Relaxed crystal structures

SrHg5 (P6/mmm), relaxed in r2SCAN:
{"group": "P6/mmm", "cell": {"a": 5.951, "c": 5.392}, "sites": [["Sr", "1a", 0, 0, 0], ["Hg", "2c", "1/3", "2/3", 0], ["Hg", "3g", 0.5, 0, 0.5]]}

Li2SrTl3 (P6/mmm), relaxed in r2SCAN:
{"group": "P6/mmm", "cell": {"a": 6.312, "c": 4.503}, "sites": [["Sr", "1a", 0, 0, 0], ["Li", "2c", "1/3", "2/3", 0], ["Tl", "3g", 0.5, 0, 0.5]]}

Li2SrCd3 (P6/mmm), relaxed in r2SCAN:
{"group": "P6/mmm", "cell": {"a": 6.06, "c": 4.472}, "sites": [["Sr", "1a", 0, 0, 0], ["Li", "2c", "1/3", "2/3", 0], ["Cd", "3g", 0.5, 0, 0.5]]}

SrPd2Tl3 (P6/mmm), relaxed in r2SCAN:
{"group": "P6/mmm", "cell": {"a": 6.22, "c": 4.402}, "sites": [["Sr", "1a", 0, 0, 0], ["Pd", "2c", "1/3", "2/3", 0], ["Tl", "3g", 0.5, 0, 0.5]]}

Li5Sr (P6/mmm), relaxed in PBEsol:
{"group": "P6/mmm", "cell": {"a": 6.201, "c": 4.731}, "sites": [["Sr", "1a", 0, 0, 0], ["Li", "2c", "1/3", "2/3", 0], ["Li", "3g", 0.5, 0, 0.5]]}

Li3SrPb2 (P6/mmm), relaxed in PBEsol:
{"group": "P6/mmm", "cell": {"a": 6.096, "c": 4.745}, "sites": [["Sr", "1a", 0, 0, 0], ["Pb", "2c", "1/3", "2/3", 0], ["Li", "3g", 0.5, 0, 0.5]]}

SrCd5 (P6/mmm), relaxed in r2SCAN:
{"group": "P6/mmm", "cell": {"a": 6.028, "c": 4.773}, "sites": [["Sr", "1a", 0, 0, 0], ["Cd", "2c", "1/3", "2/3", 0], ["Cd", "3g", 0.5, 0, 0.5]]}

Li2SrMg3 (P6/mmm), relaxed in r2SCAN:
{"group": "P6/mmm", "cell": {"a": 6.274, "c": 4.76}, "sites": [["Sr", "1a", 0, 0, 0], ["Li", "2c", "1/3", "2/3", 0], ["Mg", "3g", 0.5, 0, 0.5]]}

SrY3Mg2 (P6/mmm), relaxed in PBEsol:
{"group": "P6/mmm", "cell": {"a": 6.747, "c": 5.203}, "sites": [["Sr", "1a", 0, 0, 0], ["Mg", "2c", "1/3", "2/3", 0], ["Y", "3g", 0.5, 0, 0.5]]}
